Relaxed crystal structures

ZnNi2O4 (Imma), relaxed in r2SCAN+U:
{"group": "Imma", "cell": {"a": 5.721, "b": 8.29, "c": 5.998}, "sites": [["Ni", "4a", 0, 0, 0], ["Zn", "4b", 0, 0, 0.5], ["Ni", "4c", 0.25, 0.25, 0.25], ["O", "4e", 0, 0.25, 0.0452], ["O", "4e", 0, 0.25, 0.4538], ["O", "8g", 0.25, 0.0249, 0.25]]}
